Relaxed structures from a DFT study of these cases:
- trimethylaluminium adsorbed on a full inhibitor layer of (dimethylamino)trimethylsilane (bound by SiMe3(NMe2) → SiC5H14N* + ½ H2; 1.9 per nm²) on bare Ru(0001)
- the reaction AlMe3 → AlMe2* + Me* (AlMe3 = trimethylaluminium) at a full inhibitor layer of (dimethylamino)trimethylsilane (bound by SiMe3(NMe2) → SiC5H14N* + ½ H2; 1.9 per nm²) on bare Ru(0001)
- the reaction AlMe3 → C3H8Al* + H* (by C-H scission; AlMe3 = trimethylaluminium) at a full inhibitor layer of (dimethylamino)trimethylsilane (bound by SiMe3(NMe2) → SiC5H14N* + ½ H2; 1.9 per nm²) on bare Ru(0001)
- the reaction [C5H14NSi]* + AlMe3 → Me* + [C5H14NSi]AlMe2* (AlMe3 = trimethylaluminium) at a full inhibitor layer of (dimethylamino)trimethylsilane (bound by SiMe3(NMe2) → SiC5H14N* + ½ H2; 1.9 per nm²) on bare Ru(0001)
- trimethylaluminium adsorbed on a full inhibitor layer of (dimethylamino)trimethylsilane (bound by SiMe3(NMe2) → SiC5H14N* + ½ H2; 1.9 per nm²), less one molecule per cell, on bare Ru(0001)
- the reaction AlMe3 → AlMe2* + Me* (AlMe3 = trimethylaluminium) at a full inhibitor layer of (dimethylamino)trimethylsilane (bound by SiMe3(NMe2) → SiC5H14N* + ½ H2; 1.9 per nm²), less one molecule per cell, on bare Ru(0001)

They can include metastable forms and reference structures, such as a clean host or a free molecule. Learned potentials proposed many of the starting structures, and made any amorphous part.

A slab (AlC18H51N3Ru100Si3), relaxed in r2SCAN+rVV10 with the first 50 atoms held:
176
Lattice="13.485 0 0 -6.7425 11.6784 0 0 0 27.5" pbc="T T F"
Ru 0 1.557 6
Ru 2.697 1.557 6
Ru 5.394 1.557 6
Ru 8.091 1.557 6
Ru 10.788 1.557 6
Ru -1.349 3.893 6
Ru 1.348 3.893 6
Ru 4.045 3.893 6
Ru 6.742 3.893 6
Ru 9.439 3.893 6
Ru -2.697 6.229 6
Ru 0 6.229 6
Ru 2.697 6.229 6
Ru 5.394 6.229 6
Ru 8.091 6.229 6
Ru -4.046 8.564 6
Ru -1.349 8.564 6
Ru 1.348 8.564 6
Ru 4.045 8.564 6
Ru 6.742 8.564 6
Ru -5.394 10.9 6
Ru -2.697 10.9 6
Ru 0 10.9 6
Ru 2.697 10.9 6
Ru 5.394 10.9 6
Ru 1.348 0.779 8.126
Ru 4.045 0.779 8.126
Ru 6.742 0.779 8.126
Ru 9.439 0.779 8.126
Ru 12.136 0.779 8.126
Ru 0 3.114 8.126
Ru 2.697 3.114 8.126
Ru 5.394 3.114 8.126
Ru 8.091 3.114 8.126
Ru 10.788 3.114 8.126
Ru -1.349 5.45 8.126
Ru 1.348 5.45 8.126
Ru 4.045 5.45 8.126
Ru 6.742 5.45 8.126
Ru 9.439 5.45 8.126
Ru -2.697 7.786 8.126
Ru 0 7.786 8.126
Ru 2.697 7.786 8.126
Ru 5.394 7.786 8.126
Ru 8.091 7.786 8.126
Ru -4.046 10.121 8.126
Ru -1.349 10.121 8.126
Ru 1.348 10.121 8.126
Ru 4.045 10.121 8.126
Ru 6.742 10.121 8.126
Ru -0.003 1.572 10.237
Ru 2.694 1.559 10.245
Ru 5.395 1.56 10.246
Ru 10.781 1.552 10.25
Ru 1.342 3.895 10.24
Ru 4.044 3.899 10.245
Ru -2.694 6.235 10.249
Ru 0.013 6.233 10.248
Ru 4.041 8.565 10.248
Ru -5.397 10.895 10.206
Ru -2.687 10.896 10.247
Ru 8.096 1.56 10.252
Ru -1.337 3.89 10.255
Ru 6.74 3.905 10.255
Ru 9.437 3.891 10.252
Ru 2.698 6.231 10.259
Ru 5.403 6.228 10.266
Ru 8.072 6.231 10.27
Ru -4.057 8.56 10.254
Ru -1.338 8.562 10.26
Ru 1.348 8.572 10.267
Ru 6.738 8.568 10.25
Ru 0.01 10.89 10.251
Ru 2.693 10.895 10.259
Ru 5.4 10.898 10.265
Ru 4.067 0.814 12.278
Ru 6.731 0.808 12.273
Ru 9.453 0.795 12.288
Ru 12.11 0.787 12.299
Ru 0.041 3.12 12.306
Ru 2.704 3.128 12.304
Ru 5.381 3.081 12.28
Ru 8.067 3.077 12.291
Ru 10.779 3.137 12.324
Ru -1.357 5.427 12.31
Ru 1.369 5.434 12.297
Ru 9.477 5.427 12.285
Ru 4.011 5.459 12.295
Ru -2.702 7.815 12.281
Ru 0.014 7.758 12.323
Ru 2.719 7.762 12.286
Ru 5.379 7.809 12.301
Ru -4.058 10.145 12.287
Ru -1.365 10.136 12.343
Ru 4.067 10.123 12.286
Ru 6.754 10.137 12.326
Ru 1.334 0.797 12.381
Ru 6.721 5.427 12.404
Ru 8.121 7.762 12.356
Ru 1.368 10.139 12.395
C -2.615 4.668 14.031
C -5.313 11.076 14.027
H 11.997 1.432 14.405
H -1.68 5.155 14.405
H 0.29 7.152 14.366
H 7.294 10.489 14.396
H -4.375 10.561 14.352
H 10.849 3.655 14.488
H 10.039 5.236 14.478
C 8.571 7.618 14.452
C -1.573 10.2 14.474
H 5.096 8.052 14.61
H 9.157 0.428 14.657
Si 1.461 1.195 14.657
H 7.174 3.223 14.66
N 6.629 5.267 14.7
H 4.539 5.69 14.736
H -3.957 7.133 14.696
N 1.428 10.229 14.685
H 4.969 3.967 14.793
H -2.429 9.59 14.801
H 3.523 9.982 14.801
H -1.776 11.224 14.811
H 7.393 0.522 14.858
H 2.6 8.469 14.868
H -4.827 8.632 14.86
H 8.515 4.331 15.021
C 5.251 4.965 15.146
C 1.543 11.63 15.137
H 3.859 1.375 15.164
H -0.314 3.432 15.213
C 7.459 4.144 15.193
C 2.611 9.512 15.198
H 5.584 11.522 15.184
C -0.011 7.658 15.308
C 12.283 0.92 15.351
Si 7.191 6.856 15.408
Si -0.114 9.522 15.351
H 3.03 2.874 15.54
C 5.694 7.967 15.532
C 2.953 1.786 15.618
H -0.996 7.262 15.575
N 0.085 1.434 15.845
H 6.021 8.978 15.79
H 0.709 7.295 16.049
H 11.49 1.125 16.073
C -0.078 2.883 16.134
H 8.428 0.003 16.225
H 5.177 4.977 16.244
H 7.3 3.982 16.266
H 5.018 7.627 16.323
H 2.659 9.552 16.296
H 0.838 3.285 16.563
H 2.916 1.506 16.673
H -5.47 9.817 16.682
H -0.887 3.02 16.855
H -4.061 10.847 16.901
H 8.655 5.922 17.221
C 7.734 6.508 17.172
C -0.186 9.97 17.177
C -5.041 10.597 17.32
H -0.389 11.031 17.336
H 4.978 10.684 17.541
H -1.02 9.42 17.623
Al 0.453 0.426 17.678
H 7.935 7.47 17.653
H 0.714 9.707 17.737
H 6.973 5.997 17.769
C 5.402 11.438 18.215
H -4.849 10.122 18.293
H 11.381 0.534 18.356
H 2.043 2.369 18.562
C 1.152 1.826 18.892
H 0.399 2.579 19.145
H 5.513 10.946 19.191
H 1.426 1.345 19.84

A slab (AlC18H51N3Ru100Si3), relaxed in r2SCAN+rVV10 with the first 50 atoms held:
176
Lattice="13.485 0 0 -6.7425 11.6784 0 0 0 27.5" pbc="T T F"
Ru 0 1.557 6
Ru 2.697 1.557 6
Ru 5.394 1.557 6
Ru 8.091 1.557 6
Ru 10.788 1.557 6
Ru -1.349 3.893 6
Ru 1.348 3.893 6
Ru 4.045 3.893 6
Ru 6.742 3.893 6
Ru 9.439 3.893 6
Ru -2.697 6.229 6
Ru 0 6.229 6
Ru 2.697 6.229 6
Ru 5.394 6.229 6
Ru 8.091 6.229 6
Ru -4.046 8.564 6
Ru -1.349 8.564 6
Ru 1.348 8.564 6
Ru 4.045 8.564 6
Ru 6.742 8.564 6
Ru -5.394 10.9 6
Ru -2.697 10.9 6
Ru 0 10.9 6
Ru 2.697 10.9 6
Ru 5.394 10.9 6
Ru 1.348 0.779 8.126
Ru 4.045 0.779 8.126
Ru 6.742 0.779 8.126
Ru 9.439 0.779 8.126
Ru 12.136 0.779 8.126
Ru 0 3.114 8.126
Ru 2.697 3.114 8.126
Ru 5.394 3.114 8.126
Ru 8.091 3.114 8.126
Ru 10.788 3.114 8.126
Ru -1.349 5.45 8.126
Ru 1.348 5.45 8.126
Ru 4.045 5.45 8.126
Ru 6.742 5.45 8.126
Ru 9.439 5.45 8.126
Ru -2.697 7.786 8.126
Ru 0 7.786 8.126
Ru 2.697 7.786 8.126
Ru 5.394 7.786 8.126
Ru 8.091 7.786 8.126
Ru -4.046 10.121 8.126
Ru -1.349 10.121 8.126
Ru 1.348 10.121 8.126
Ru 4.045 10.121 8.126
Ru 6.742 10.121 8.126
Ru -0.002 1.568 10.235
Ru 2.692 1.561 10.242
Ru 5.395 1.56 10.25
Ru 10.78 1.553 10.246
Ru 1.344 3.894 10.242
Ru 4.042 3.897 10.246
Ru -2.694 6.235 10.248
Ru 0.015 6.238 10.239
Ru -1.334 8.555 10.222
Ru -5.397 10.891 10.202
Ru -2.704 10.909 10.246
Ru 8.097 1.555 10.253
Ru -1.342 3.89 10.255
Ru 6.738 3.903 10.256
Ru 9.436 3.889 10.256
Ru 2.698 6.229 10.256
Ru 5.403 6.226 10.267
Ru 8.071 6.23 10.274
Ru -4.057 8.557 10.263
Ru 1.353 8.567 10.257
Ru 4.038 8.566 10.253
Ru 6.742 8.567 10.257
Ru 0.014 10.899 10.254
Ru 2.693 10.903 10.261
Ru 5.4 10.898 10.267
Ru 4.078 0.812 12.29
Ru 6.731 0.797 12.284
Ru 9.455 0.8 12.296
Ru 12.109 0.788 12.294
Ru 0.04 3.124 12.296
Ru 2.691 3.128 12.306
Ru 5.381 3.08 12.278
Ru 8.076 3.073 12.291
Ru 10.78 3.136 12.332
Ru -1.349 5.413 12.308
Ru 1.357 5.448 12.294
Ru 9.477 5.429 12.286
Ru 4.006 5.454 12.291
Ru -2.669 7.819 12.295
Ru -0.01 7.804 12.343
Ru 2.708 7.764 12.286
Ru 5.374 7.811 12.307
Ru -4.059 10.136 12.299
Ru -1.357 10.125 12.288
Ru 4.059 10.131 12.289
Ru 6.747 10.138 12.33
Ru 1.342 0.791 12.386
Ru 6.714 5.419 12.404
Ru 8.118 7.754 12.37
Ru 1.381 10.134 12.4
C -2.598 4.67 14.039
C -1.12 8.642 14.017
C -5.327 11.022 13.998
H -1.475 9.744 14.154
H -4.386 10.452 14.276
H -1.668 5.171 14.409
H 7.273 10.465 14.397
H 12.237 1.449 14.464
H 10.871 3.666 14.515
H 10.049 5.244 14.466
C 8.431 7.591 14.493
H 4.907 7.867 14.52
H -1.977 8.078 14.453
H 7.241 3.213 14.649
Si 1.669 1.112 14.651
H 4.969 3.842 14.739
N 6.569 5.221 14.694
H 4.46 5.544 14.695
N 1.321 10.133 14.727
H 8.185 0.559 14.822
H 9.366 7.078 14.753
H 4.088 0.908 14.919
H 2.006 6.971 14.857
H -4.945 8.599 14.911
H 3.13 9.052 14.945
H 3.308 10.813 14.932
H -0.212 11.606 14.856
H -0.035 3.506 15.058
H 8.496 4.401 15.063
C 5.201 4.848 15.108
C 7.45 4.144 15.199
C 0.808 11.435 15.214
Si 0.265 8.749 15.274
C 2.683 9.983 15.285
Si 7.04 6.83 15.417
C 12.517 1.069 15.468
C 5.499 7.881 15.453
H 5.757 11.658 15.458
C 3.292 1.314 15.557
C 1.272 7.219 15.629
H 5.765 8.924 15.639
H 3.532 2.365 15.728
H 0.584 6.368 15.687
N 0.366 1.566 15.857
C 0.294 3.043 16
H 11.766 1.427 16.174
H 5.104 4.844 16.205
H 4.821 7.557 16.25
H 1.273 3.443 16.261
H 7.268 3.958 16.264
H 0.818 11.479 16.31
H 2.667 10.001 16.385
H 3.298 0.793 16.516
H 1.777 7.312 16.595
H -0.412 3.296 16.796
H -1.21 10.061 16.83
C -0.515 9.223 16.914
H 7.345 9.997 16.897
H -4.446 10.462 16.951
C 7.518 6.52 17.204
H 8.457 5.971 17.296
H -1.085 8.364 17.281
C -5.409 10.592 17.455
H 7.663 7.494 17.68
H 0.225 9.468 17.681
Al 0.697 0.771 17.772
H 6.754 5.986 17.776
H 2.81 2.366 18.135
H 11.687 0.041 18.186
H -5.313 10.106 18.435
C 12.376 0.787 18.596
H 11.86 1.753 18.567
C 1.913 2.051 18.673
H 1.379 2.963 18.963
H 2.263 1.601 19.61
H 12.49 0.545 19.66

A slab (AlC13H37N2Ru100Si2), relaxed in r2SCAN+rVV10 with the first 50 atoms held:
155
Lattice="13.485 0 0 -6.7425 11.6784 0 0 0 25" pbc="T T F"
Ru 0 1.557 6
Ru 2.697 1.557 6
Ru 5.394 1.557 6
Ru 8.091 1.557 6
Ru 10.788 1.557 6
Ru -1.349 3.893 6
Ru 1.348 3.893 6
Ru 4.045 3.893 6
Ru 6.742 3.893 6
Ru 9.439 3.893 6
Ru -2.697 6.229 6
Ru 0 6.229 6
Ru 2.697 6.229 6
Ru 5.394 6.229 6
Ru 8.091 6.229 6
Ru -4.046 8.564 6
Ru -1.349 8.564 6
Ru 1.348 8.564 6
Ru 4.045 8.564 6
Ru 6.742 8.564 6
Ru -5.394 10.9 6
Ru -2.697 10.9 6
Ru 0 10.9 6
Ru 2.697 10.9 6
Ru 5.394 10.9 6
Ru 1.348 0.779 8.126
Ru 4.045 0.779 8.126
Ru 6.742 0.779 8.126
Ru 9.439 0.779 8.126
Ru 12.136 0.779 8.126
Ru 0 3.114 8.126
Ru 2.697 3.114 8.126
Ru 5.394 3.114 8.126
Ru 8.091 3.114 8.126
Ru 10.788 3.114 8.126
Ru -1.349 5.45 8.126
Ru 1.348 5.45 8.126
Ru 4.045 5.45 8.126
Ru 6.742 5.45 8.126
Ru 9.439 5.45 8.126
Ru -2.697 7.786 8.126
Ru 0 7.786 8.126
Ru 2.697 7.786 8.126
Ru 5.394 7.786 8.126
Ru 8.091 7.786 8.126
Ru -4.046 10.121 8.126
Ru -1.349 10.121 8.126
Ru 1.348 10.121 8.126
Ru 4.045 10.121 8.126
Ru 6.742 10.121 8.126
Ru 8.089 1.56 10.246
Ru 4.045 3.899 10.249
Ru 9.436 3.885 10.228
Ru -2.696 6.236 10.237
Ru 5.401 6.232 10.236
Ru -1.344 8.561 10.24
Ru 4.038 8.563 10.243
Ru -5.393 10.913 10.248
Ru 0.008 10.888 10.25
Ru 0.001 1.567 10.251
Ru 2.692 1.565 10.259
Ru 5.393 1.559 10.253
Ru 10.786 1.551 10.255
Ru -1.34 3.888 10.253
Ru 1.344 3.892 10.26
Ru 6.751 3.902 10.254
Ru 0.01 6.221 10.254
Ru 2.684 6.229 10.257
Ru 8.097 6.223 10.258
Ru 6.742 8.549 10.261
Ru -4.046 8.556 10.259
Ru 1.349 8.576 10.266
Ru -2.684 10.892 10.254
Ru 2.685 10.895 10.254
Ru 5.389 10.904 10.259
Ru 1.338 0.748 12.333
Ru 4.055 0.781 12.284
Ru 6.74 0.824 12.273
Ru 9.455 0.8 12.29
Ru 12.105 0.76 12.281
Ru 2.715 3.119 12.316
Ru 5.418 3.068 12.278
Ru 8.096 3.105 12.303
Ru 10.748 3.128 12.286
Ru 9.517 5.41 12.301
Ru -1.369 5.463 12.282
Ru 1.349 5.476 12.29
Ru 4.055 5.484 12.327
Ru -2.687 7.748 12.287
Ru -0.006 7.757 12.302
Ru 2.697 7.774 12.292
Ru 5.353 7.838 12.286
Ru -4.036 10.123 12.274
Ru -1.373 10.14 12.328
Ru 4.065 10.125 12.292
Ru 6.704 10.118 12.278
Ru -0.014 3.111 12.392
Ru 6.657 5.425 12.398
Ru 8.086 7.817 12.4
Ru 1.346 10.135 12.403
H 4.333 5.448 14.196
C 5.492 5.41 14.229
H 2.986 3.639 14.342
Al 8.245 6.115 14.292
C 1.294 0.412 14.449
H 8.029 9.337 14.436
C -1.73 10.495 14.404
H 0.151 7.382 14.534
H 9.221 0.377 14.647
N -0.118 3.067 14.678
H 11.244 3.078 14.682
C 8.033 8.265 14.655
N 1.306 10.286 14.692
H -1.84 11.558 14.675
H 7.471 0.656 14.801
H 11.978 1.462 14.818
H 5.666 4.496 14.809
H -0.891 5.024 14.844
H -2.635 9.976 14.763
H -6.299 11.468 14.761
H -4.537 11.578 14.795
H 0.879 4.932 14.869
H 5.663 6.271 14.889
H 2.309 8.43 14.931
H 3.36 9.852 14.93
C 8.294 0.003 15.112
C -1.41 2.509 15.127
C 2.816 3.014 15.245
C -0.037 4.442 15.211
H 7.122 8.095 15.243
Si 1.233 2.029 15.32
H 3.679 2.349 15.339
H -4.584 8.128 15.318
C 2.393 9.465 15.27
Si -0.317 9.752 15.336
H -1.358 7.523 15.434
C -0.328 7.887 15.393
H 2.853 3.738 16.067
C 8.299 5.472 16.145
H 8.414 0.072 16.202
H 11.978 2.573 16.219
H 8.148 4.389 16.169
H -0.065 4.445 16.311
H 0.202 7.53 16.284
H 2.369 9.495 16.369
H 9.275 5.674 16.598
H 7.541 5.934 16.786
C -0.403 10.32 17.13
C 0.899 1.759 17.154
H -0.527 11.401 17.221
H 0.064 1.078 17.329
H 1.789 1.294 17.589
H -1.284 9.855 17.582
H 0.713 2.681 17.711
H 0.461 10.023 17.73

A slab (AlC13H37N2Ru100Si2), relaxed in r2SCAN+rVV10 with the first 50 atoms held:
155
Lattice="13.485 0 0 -6.7425 11.6784 0 0 0 25" pbc="T T F"
Ru 0 1.557 6
Ru 2.697 1.557 6
Ru 5.394 1.557 6
Ru 8.091 1.557 6
Ru 10.788 1.557 6
Ru -1.349 3.893 6
Ru 1.348 3.893 6
Ru 4.045 3.893 6
Ru 6.742 3.893 6
Ru 9.439 3.893 6
Ru -2.697 6.229 6
Ru 0 6.229 6
Ru 2.697 6.229 6
Ru 5.394 6.229 6
Ru 8.091 6.229 6
Ru -4.046 8.564 6
Ru -1.349 8.564 6
Ru 1.348 8.564 6
Ru 4.045 8.564 6
Ru 6.742 8.564 6
Ru -5.394 10.9 6
Ru -2.697 10.9 6
Ru 0 10.9 6
Ru 2.697 10.9 6
Ru 5.394 10.9 6
Ru 1.348 0.779 8.126
Ru 4.045 0.779 8.126
Ru 6.742 0.779 8.126
Ru 9.439 0.779 8.126
Ru 12.136 0.779 8.126
Ru 0 3.114 8.126
Ru 2.697 3.114 8.126
Ru 5.394 3.114 8.126
Ru 8.091 3.114 8.126
Ru 10.788 3.114 8.126
Ru -1.349 5.45 8.126
Ru 1.348 5.45 8.126
Ru 4.045 5.45 8.126
Ru 6.742 5.45 8.126
Ru 9.439 5.45 8.126
Ru -2.697 7.786 8.126
Ru 0 7.786 8.126
Ru 2.697 7.786 8.126
Ru 5.394 7.786 8.126
Ru 8.091 7.786 8.126
Ru -4.046 10.121 8.126
Ru -1.349 10.121 8.126
Ru 1.348 10.121 8.126
Ru 4.045 10.121 8.126
Ru 6.742 10.121 8.126
Ru 0.003 1.566 10.249
Ru 8.089 1.556 10.22
Ru 4.049 3.903 10.246
Ru 6.746 3.9 10.247
Ru 5.393 6.224 10.239
Ru -4.051 8.564 10.25
Ru -1.348 8.567 10.245
Ru -2.684 10.893 10.244
Ru 2.693 1.564 10.254
Ru 5.395 1.563 10.251
Ru 10.784 1.557 10.258
Ru -1.339 3.896 10.251
Ru 1.346 3.889 10.26
Ru 9.44 3.899 10.252
Ru -2.698 6.218 10.252
Ru 0 6.224 10.253
Ru 2.694 6.229 10.262
Ru 8.09 6.225 10.262
Ru 1.347 8.573 10.259
Ru 4.043 8.571 10.251
Ru 6.743 8.564 10.256
Ru -5.394 10.918 10.258
Ru 0.006 10.885 10.254
Ru 2.691 10.888 10.254
Ru 5.389 10.904 10.252
Ru 1.339 0.751 12.332
Ru 4.061 0.795 12.279
Ru 6.74 0.829 12.268
Ru 9.457 0.798 12.283
Ru 12.104 0.767 12.276
Ru 2.733 3.133 12.313
Ru 5.401 3.094 12.292
Ru 8.091 3.076 12.29
Ru 10.769 3.111 12.288
Ru -1.328 5.458 12.278
Ru 1.36 5.472 12.293
Ru 4.012 5.469 12.29
Ru -2.683 7.783 12.28
Ru -0.002 7.765 12.302
Ru 2.706 7.76 12.292
Ru 5.362 7.805 12.29
Ru 8.086 7.828 12.28
Ru -4.063 10.102 12.288
Ru -1.372 10.149 12.346
Ru 4.077 10.13 12.298
Ru 6.743 10.093 12.301
Ru -0.008 3.11 12.395
Ru 6.696 5.471 12.403
Ru 9.474 5.48 12.421
Ru 1.358 10.137 12.397
Al 8.07 4.577 14.341
C 1.282 0.346 14.43
H -3.218 6.947 14.442
C -1.625 10.508 14.441
H 3.03 3.551 14.477
H 5.991 6.931 14.546
H 0.18 7.382 14.544
H 9.279 0.42 14.589
H 11.265 3.094 14.635
C 6.264 5.869 14.594
C 9.737 6 14.628
N -0.097 3.039 14.683
N 1.39 10.311 14.677
H -6.304 11.382 14.722
H -1.719 11.575 14.7
H 7.525 0.676 14.775
H 11.959 1.47 14.83
H -0.786 5.028 14.845
H -2.538 10.011 14.805
H -4.546 11.51 14.765
H 0.973 4.859 14.905
H 5.377 5.294 14.875
H 2.421 8.47 14.92
H 3.457 9.905 14.861
C 8.363 0.036 15.074
C -1.41 2.521 15.117
C 0.032 4.406 15.227
H -3.059 5.357 15.183
C 2.502 9.513 15.235
Si 1.217 1.95 15.335
H 8.959 6.334 15.338
H 3.661 2.214 15.437
C 2.819 2.908 15.353
C -0.206 7.901 15.439
Si -0.211 9.766 15.362
H 6.901 5.856 15.501
H -1.226 7.543 15.602
H 8.982 2.881 16.041
C 8.151 3.593 16.048
H 8.506 0.123 16.159
H 11.953 2.614 16.204
H 7.233 3.013 16.188
H 2.846 3.584 16.215
H -0.018 4.404 16.326
H 0.411 7.559 16.277
H 2.513 9.565 16.334
H 8.273 4.237 16.925
C 0.797 1.64 17.145
C -0.253 10.337 17.157
H -0.054 0.967 17.268
H -0.403 11.414 17.252
H 1.66 1.156 17.612
H -1.1 9.846 17.644
H 0.597 2.553 17.711
H 0.642 10.066 17.723

A slab (AlC13H37N2Ru100Si2), relaxed in r2SCAN+rVV10 with the first 50 atoms held:
155
Lattice="13.485 0 0 -6.7425 11.6784 0 0 0 25" pbc="T T F"
Ru 0 1.557 6
Ru 2.697 1.557 6
Ru 5.394 1.557 6
Ru 8.091 1.557 6
Ru 10.788 1.557 6
Ru -1.349 3.893 6
Ru 1.348 3.893 6
Ru 4.045 3.893 6
Ru 6.742 3.893 6
Ru 9.439 3.893 6
Ru -2.697 6.229 6
Ru 0 6.229 6
Ru 2.697 6.229 6
Ru 5.394 6.229 6
Ru 8.091 6.229 6
Ru -4.046 8.564 6
Ru -1.349 8.564 6
Ru 1.348 8.564 6
Ru 4.045 8.564 6
Ru 6.742 8.564 6
Ru -5.394 10.9 6
Ru -2.697 10.9 6
Ru 0 10.9 6
Ru 2.697 10.9 6
Ru 5.394 10.9 6
Ru 1.348 0.779 8.126
Ru 4.045 0.779 8.126
Ru 6.742 0.779 8.126
Ru 9.439 0.779 8.126
Ru 12.136 0.779 8.126
Ru 0 3.114 8.126
Ru 2.697 3.114 8.126
Ru 5.394 3.114 8.126
Ru 8.091 3.114 8.126
Ru 10.788 3.114 8.126
Ru -1.349 5.45 8.126
Ru 1.348 5.45 8.126
Ru 4.045 5.45 8.126
Ru 6.742 5.45 8.126
Ru 9.439 5.45 8.126
Ru -2.697 7.786 8.126
Ru 0 7.786 8.126
Ru 2.697 7.786 8.126
Ru 5.394 7.786 8.126
Ru 8.091 7.786 8.126
Ru -4.046 10.121 8.126
Ru -1.349 10.121 8.126
Ru 1.348 10.121 8.126
Ru 4.045 10.121 8.126
Ru 6.742 10.121 8.126
Ru 0.001 1.568 10.247
Ru 4.051 3.898 10.246
Ru 6.74 3.9 10.241
Ru 0.005 6.22 10.25
Ru 5.397 6.228 10.247
Ru -4.05 8.561 10.247
Ru -1.341 8.558 10.248
Ru 4.036 8.566 10.215
Ru 2.694 1.563 10.251
Ru 5.397 1.562 10.253
Ru 8.094 1.56 10.254
Ru 10.786 1.553 10.254
Ru -1.334 3.888 10.258
Ru 1.343 3.889 10.261
Ru 9.444 3.896 10.252
Ru -2.697 6.222 10.255
Ru 2.693 6.227 10.258
Ru 8.084 6.231 10.261
Ru 1.343 8.573 10.261
Ru 6.742 8.56 10.255
Ru -5.394 10.913 10.252
Ru -2.682 10.891 10.251
Ru 0.009 10.889 10.253
Ru 2.687 10.892 10.254
Ru 5.389 10.898 10.257
Ru 1.343 0.747 12.327
Ru 12.111 0.747 12.275
Ru 4.06 0.792 12.279
Ru 6.739 0.817 12.275
Ru 9.465 0.79 12.293
Ru 2.735 3.13 12.312
Ru 5.393 3.09 12.284
Ru 8.097 3.085 12.289
Ru 10.76 3.126 12.293
Ru 9.483 5.432 12.284
Ru -1.366 5.457 12.29
Ru 1.376 5.468 12.291
Ru 4.025 5.466 12.297
Ru -2.674 7.762 12.278
Ru 0.004 7.753 12.309
Ru 2.719 7.753 12.286
Ru 5.348 7.807 12.294
Ru -4.05 10.137 12.275
Ru -1.366 10.141 12.339
Ru 4.075 10.114 12.285
Ru 6.724 10.113 12.295
Ru -0.005 3.101 12.395
Ru 6.744 5.405 12.407
Ru 8.132 7.801 12.406
Ru 1.356 10.134 12.396
Al 6.653 7.063 14.339
C 1.337 0.316 14.421
C -1.63 10.459 14.439
H 3.032 3.556 14.475
H 7.69 4.084 14.525
H 0.211 7.328 14.501
H -3.699 7.765 14.482
H 9.29 0.355 14.627
C 6.931 4.873 14.609
C 8.704 7.915 14.602
N -0.09 2.995 14.678
H 11.272 3.029 14.662
N 1.391 10.255 14.678
H -6.235 11.337 14.727
H -1.723 11.523 14.709
H 7.541 0.617 14.827
H 11.986 1.404 14.798
H 3.457 9.829 14.848
H -2.539 9.959 14.809
H -4.474 11.509 14.755
H 5.996 4.42 14.948
H 0.936 4.84 14.9
H -0.833 4.96 14.874
H 2.413 8.399 14.877
H -4.944 8.917 15.012
C -1.392 2.449 15.113
C 1.634 11.646 15.109
C 0.013 4.361 15.234
C 2.5 9.435 15.215
Si 1.241 1.924 15.324
C 2.826 2.908 15.349
Si -0.214 9.701 15.346
H 3.68 2.231 15.442
H 8.496 7.211 15.431
C -0.216 7.836 15.386
H 7.314 5.437 15.483
H -1.242 7.472 15.493
C 5.797 7.615 16.024
H 5.696 8.705 16.047
H 4.788 7.196 16.08
H 8.525 0.023 16.196
H 11.986 2.507 16.204
H 2.832 3.586 16.209
H 0.366 7.476 16.241
H -0.015 4.347 16.334
H 2.517 9.46 16.314
H 6.338 7.31 16.926
C 0.829 1.592 17.132
C -0.261 10.236 17.151
H -0.012 0.905 17.251
H -0.377 11.316 17.266
H 1.701 1.114 17.588
H -1.131 9.764 17.616
H 0.618 2.495 17.711
H 0.617 9.925 17.725
